Relaxed point defects in FeCoZr (Imma)

Each is one defect in a periodic cell, named by the atoms that it adds and removes. Nearby atoms may have rearranged, and its site needn't be the most stable one. Unless it was free, the lattice is the bulk crystal's, which may come from another functional.

One Zr vacancy (Co16Fe16Zr15, net moment 47.1 μB), relaxed in r2SCAN:
47
Lattice="0 9.8137 0 -5.1245 -4.9069 6.894 5.1245 4.9069 6.894" pbc="T T T"
Co -1.219 6.133 1.704
Zr 0.038 3.254 2.799
Zr 0.038 9.013 2.799
Fe -2.519 4.903 3.415
Fe -2.519 7.364 3.415
Zr 0.038 6.133 4.155
Co -3.803 -1.232 5.136
Co -3.803 3.685 5.136
Co -1.242 3.707 5.141
Co 1.319 3.708 5.14
Co -1.242 8.56 5.141
Co 1.319 8.559 5.14
Zr -2.244 1.227 5.767
Zr 2.322 11.04 5.766
Zr -2.501 6.133 6.001
Zr 2.576 6.133 6.002
Fe -5.087 -2.455 6.855
Fe -5.086 0.001 6.875
Fe -5.086 2.452 6.875
Fe 0.038 2.462 6.858
Fe -5.087 4.908 6.855
Fe 0.038 4.905 6.852
Fe 0.038 7.362 6.852
Fe 0.038 9.804 6.858
Zr -2.59 -1.151 7.728
Zr -2.59 3.605 7.728
Zr 2.666 3.604 7.728
Zr 2.666 8.663 7.728
Co -3.745 6.133 8.519
Co 3.82 6.133 8.519
Co -3.829 1.227 8.599
Co -1.247 1.227 8.571
Co -1.219 6.133 8.557
Co 1.295 6.133 8.557
Co 1.323 11.04 8.571
Zr 0.038 3.66 9.418
Zr 0.038 8.607 9.418
Fe -2.529 -0.003 10.309
Fe -2.529 2.456 10.309
Fe -2.448 4.903 10.251
Fe 2.524 4.903 10.251
Fe -2.448 7.364 10.251
Fe 2.524 7.364 10.251
Zr 0.037 1.227 11.185
Zr 0.039 6.133 11.231
Co -1.245 3.675 12.03
Co -1.245 8.591 12.03

One Fe vacancy (Co16Fe15Zr16, net moment 42.8 μB), relaxed in r2SCAN:
47
Lattice="0 9.8137 0 -5.1245 -4.9069 6.894 5.1245 4.9069 6.894" pbc="T T T"
Fe 0 4.907 0
Fe 0 7.423 0.003
Co -1.258 1.215 1.701
Co 1.258 1.215 1.701
Zr 0 8.666 2.499
Zr 0 3.664 2.552
Fe -2.562 -2.453 3.447
Fe -2.562 2.453 3.447
Fe 2.562 2.453 3.447
Fe 2.562 7.36 3.447
Fe -2.565 0.009 3.453
Fe 2.565 9.822 3.453
Zr 0 6.165 4.249
Zr 0 1.212 4.337
Co -3.848 -1.232 5.193
Co -1.284 3.676 5.153
Co 1.284 3.676 5.153
Co -1.281 8.584 5.16
Co 1.281 8.584 5.16
Co 3.848 8.581 5.193
Zr -2.564 1.243 6.035
Zr -2.51 6.129 6.003
Zr 2.51 6.129 6.003
Zr 2.564 11.056 6.035
Fe 0 0 6.894
Fe 0 2.461 6.901
Fe 0 4.907 6.894
Fe 0 7.352 6.887
Zr -2.564 -1.243 7.753
Zr -2.51 3.685 7.785
Zr 2.51 3.685 7.785
Zr 2.564 8.571 7.753
Co -3.848 1.232 8.595
Co -1.281 1.23 8.628
Co 1.281 1.23 8.628
Co -1.284 6.137 8.635
Co 1.284 6.137 8.635
Co 3.848 11.046 8.595
Zr 0 3.648 9.539
Zr 0 8.602 9.451
Fe -2.565 -0.009 10.335
Fe 2.565 9.805 10.335
Zr 0 6.149 11.236
Zr 0 1.148 11.289
Co -1.258 8.599 12.087
Co 1.258 8.599 12.087
Fe 0 2.391 13.785

One Co vacancy (Co15Fe16Zr16, net moment 43.3 μB), relaxed in r2SCAN:
47
Lattice="0 9.8137 0 -5.1245 -4.9069 6.894 5.1245 4.9069 6.894" pbc="T T T"
Fe 0.003 0.002 0.017
Fe 0.003 2.452 0.017
Co -1.257 1.227 1.739
Co -1.275 6.134 1.715
Co 1.281 6.134 1.724
Zr -0.019 3.694 2.567
Zr -0.019 8.573 2.567
Fe -2.556 4.909 3.458
Fe 2.567 4.902 3.455
Fe -2.556 7.359 3.458
Fe 2.567 7.365 3.455
Zr -0.051 1.227 4.329
Zr 0.04 6.134 4.317
Co -3.845 -1.23 5.185
Co -1.281 -1.227 5.171
Co -3.845 3.684 5.185
Co -1.281 3.68 5.171
Co 1.283 3.677 5.156
Co 3.843 3.68 5.171
Co 1.283 8.59 5.156
Co 3.843 8.587 5.171
Zr -2.602 1.227 6.024
Zr -2.511 6.134 6.012
Zr 2.586 6.134 6.03
Zr 2.528 11.04 5.987
Fe -0.007 0.002 6.883
Fe -0.007 2.452 6.883
Fe 0.015 4.906 6.898
Fe 0.015 7.361 6.898
Fe 5.119 9.809 6.886
Fe 5.119 12.272 6.886
Zr -2.543 -1.213 7.774
Zr -2.543 3.666 7.774
Zr 2.558 3.657 7.763
Zr 2.558 8.61 7.763
Co -1.287 1.227 8.627
Co 1.281 1.227 8.618
Co -1.305 6.134 8.602
Co 1.281 6.134 8.618
Zr 0.005 3.657 9.472
Zr 0.005 8.61 9.472
Fe -2.565 -2.455 10.324
Fe -2.565 4.909 10.324
Fe 2.548 4.906 10.337
Fe 2.548 7.361 10.337
Zr 0.034 1.227 11.248
Zr -0.024 6.134 11.205
